Relaxed structures: P-4m2 InGaAs2(001) [zincblende (100)] on Pbca PdSe2(001)

2 cells of InGaAs2(001) on 1 of PdSe2(001), with [110] along [100]; the film is strained by +1.1% and −1.1% in the plane and +0.0% along its normal. The learned potential PET-MAD placed the film on the substrate, for up to three pairs of terminations. DFT then relaxed up to 6 Å on each side of the interface, with the rest of the substrate held and the rest of the film rigid, and the same atoms of each slab alone.

The interface (16 As, 8 Ga, 8 In, 12 Pd and 24 Se atoms), relaxed in r2SCAN+rVV10:
68
Lattice="5.7768 0 0 0 5.9009 0 0 0 57.6" pbc="T T F"
Se 3.528 2.279 6.719
Se 5.144 5.23 6.72
Pd 2.916 0.036 7.505
Pd 5.754 2.988 7.509
Se 0.643 0.716 8.164
Se 2.252 3.667 8.164
Se 3.531 0.692 10.53
Se 5.135 3.641 10.531
Pd 0 0 11.235
Pd 2.888 2.95 11.235
Se 0.646 2.25 11.957
Se 2.242 5.2 11.957
Se 3.534 2.25 14.386
Se 5.131 5.2 14.386
Pd 2.888 0 15.108
Pd 0 2.95 15.108
Se 0.646 0.701 15.83
Se 2.242 3.651 15.83
Se 3.534 0.701 18.258
Se 5.131 3.651 18.258
Pd 0 0 18.98
Pd 2.888 2.95 18.98
Se 0.646 2.25 19.702
Se 2.242 5.2 19.702
Se 3.534 2.25 22.131
Se 5.131 5.2 22.131
Pd 2.888 0 22.853
Pd 0 2.95 22.853
Se 0.648 0.702 23.568
Se 2.238 3.649 23.571
Se 3.544 0.804 25.929
Se 5.1 3.758 25.874
Pd 2.864 3.08 26.612
Pd 5.745 0.092 26.693
Se 2.212 5.318 27.383
Se 0.638 2.314 27.497
In 4.003 3.397 29.139
As 5.632 5.182 29.911
As 2.241 1.74 29.966
Ga 3.951 0.447 31.346
Ga 1.028 3.473 31.338
As 5.352 1.981 32.709
As 2.487 4.907 32.725
In 1.031 0.492 34.313
In 3.92 3.442 34.313
As 2.475 1.967 35.915
As 5.364 4.917 35.915
Ga 3.92 0.492 37.278
Ga 1.031 3.442 37.278
As 5.364 1.967 38.641
As 2.475 4.917 38.641
In 1.031 0.492 40.243
In 3.92 3.442 40.243
As 2.475 1.967 41.845
As 5.364 4.917 41.845
Ga 3.92 0.492 43.208
Ga 1.031 3.442 43.208
As 5.364 1.967 44.571
As 2.475 4.917 44.571
In 1.031 0.492 46.173
In 3.92 3.442 46.173
As 2.465 1.958 47.765
As 5.377 4.924 47.769
Ga 3.92 0.491 49.16
Ga 1.032 3.436 49.168
As 5.074 2.25 50.614
As 2.764 4.636 50.613
In 1.021 0.483 50.859

The strained slab of P-4m2 InGaAs2(001) [zincblende (100)] alone (16 As, 8 Ga and 8 In atoms), relaxed in r2SCAN+rVV10:
32
Lattice="5.7768 0 0 0 5.9009 0 0 0 34.56" pbc="T T F"
In 3.901 3.455 6.594
As 2.171 1.706 6.915
As 5.63 5.204 6.915
Ga 3.9 0.505 8.362
Ga 1.012 3.455 8.375
As 5.336 1.984 9.759
As 2.467 4.924 9.759
In 1.012 0.502 11.354
In 3.9 3.453 11.354
As 2.456 1.977 12.956
As 5.344 4.928 12.956
Ga 3.9 0.502 14.319
Ga 1.012 3.453 14.319
As 5.344 1.977 15.682
As 2.456 4.928 15.682
In 1.012 0.502 17.284
In 3.9 3.453 17.284
As 2.456 1.977 18.886
As 5.344 4.928 18.886
Ga 3.9 0.502 20.249
Ga 1.012 3.453 20.249
As 5.344 1.977 21.612
As 2.456 4.928 21.612
In 1.012 0.502 23.215
In 3.9 3.453 23.215
As 2.446 1.969 24.806
As 5.358 4.934 24.81
Ga 3.9 0.502 26.201
Ga 1.012 3.447 26.209
As 5.054 2.26 27.655
As 2.745 4.647 27.654
In 1.001 0.493 27.9

The interface (16 As, 8 Ga, 8 In, 12 Pd and 24 Se atoms), relaxed in r2SCAN+rVV10:
68
Lattice="5.7768 0 0 0 5.9009 0 0 0 57.6" pbc="T T F"
Se 3.528 2.279 6.709
Se 5.144 5.23 6.709
Pd 2.916 0.036 7.494
Pd 5.754 2.988 7.499
Se 0.643 0.716 8.153
Se 2.252 3.667 8.154
Se 3.531 0.692 10.52
Se 5.135 3.641 10.521
Pd 0 0 11.225
Pd 2.888 2.95 11.225
Se 0.646 2.25 11.947
Se 2.242 5.2 11.947
Se 3.534 2.25 14.376
Se 5.131 5.2 14.376
Pd 2.888 0 15.097
Pd 0 2.95 15.097
Se 0.646 0.701 15.819
Se 2.242 3.651 15.819
Se 3.534 0.701 18.248
Se 5.131 3.651 18.248
Pd 0 0 18.97
Pd 2.888 2.95 18.97
Se 0.646 2.25 19.692
Se 2.242 5.2 19.692
Se 3.534 2.25 22.12
Se 5.131 5.2 22.12
Pd 2.888 0 22.842
Pd 0 2.95 22.842
Se 0.649 0.702 23.558
Se 2.239 3.649 23.56
Se 5.096 3.765 25.835
Se 3.55 0.805 25.929
Pd 2.891 3.082 26.645
Pd 5.756 0.093 26.665
Se 0.621 2.34 27.443
Se 2.219 5.321 27.367
Ga 3.801 3.434 29.097
As 5.415 5.069 29.659
As 2.239 1.807 29.813
In 3.869 0.426 31.399
In 0.898 3.48 31.372
As 5.258 1.974 32.984
As 2.362 4.912 32.995
Ga 0.92 0.491 34.346
Ga 3.809 3.441 34.346
As 2.364 1.966 35.709
As 5.253 4.916 35.709
In 3.809 0.491 37.312
In 0.92 3.441 37.312
As 5.253 1.966 38.913
As 2.364 4.916 38.913
Ga 0.92 0.491 40.277
Ga 3.809 3.441 40.277
As 2.364 1.966 41.64
As 5.253 4.916 41.64
In 3.809 0.491 43.242
In 0.92 3.441 43.242
As 5.253 1.966 44.844
As 2.364 4.916 44.844
Ga 0.92 0.491 46.207
Ga 3.809 3.441 46.207
As 2.362 1.972 47.559
As 5.252 4.915 47.563
In 3.804 0.493 49.175
In 0.919 3.438 49.188
Ga 0.909 0.483 50.897
As 5.081 2.125 50.87
As 2.53 4.756 50.869

The strained slab of P-4m2 InGaAs2(001) [zincblende (100)] alone (16 As, 8 Ga and 8 In atoms), relaxed in r2SCAN+rVV10:
32
Lattice="5.7768 0 0 0 5.9009 0 0 0 34.56" pbc="T T F"
Ga 3.8 3.475 6.638
As 2.191 1.845 6.683
As 5.408 5.106 6.683
In 3.799 0.524 8.378
In 0.911 3.475 8.393
As 5.243 1.994 9.996
As 2.357 4.953 9.996
Ga 0.912 0.523 11.353
Ga 3.801 3.474 11.353
As 2.357 1.999 12.716
As 5.245 4.949 12.716
In 3.801 0.523 14.318
In 0.912 3.474 14.318
As 5.245 1.999 15.92
As 2.357 4.949 15.92
Ga 0.912 0.523 17.283
Ga 3.801 3.474 17.283
As 2.357 1.999 18.646
As 5.245 4.949 18.646
In 3.801 0.523 20.248
In 0.912 3.474 20.248
As 5.245 1.999 21.85
As 2.357 4.949 21.85
Ga 0.912 0.523 23.213
Ga 3.801 3.474 23.213
As 2.354 2.005 24.566
As 5.245 4.948 24.569
In 3.796 0.526 26.181
In 0.911 3.471 26.194
Ga 0.902 0.516 27.904
As 5.073 2.158 27.876
As 2.522 4.789 27.875
